Relaxed crystal structures

Li2Mg3Si2 (R3m), relaxed in r2SCAN:
{"group": "R3m", "cell": {"a": 4.482, "c": 22.063}, "sites": [["Li", "3a", 0, 0, 0], ["Li", "3a", 0, 0, 0.3773], ["Mg", "3a", 0, 0, 0.1201], ["Mg", "3a", 0, 0, 0.6167], ["Mg", "3a", 0, 0, 0.8628], ["Si", "3a", 0, 0, 0.2456], ["Si", "3a", 0, 0, 0.7399]]}
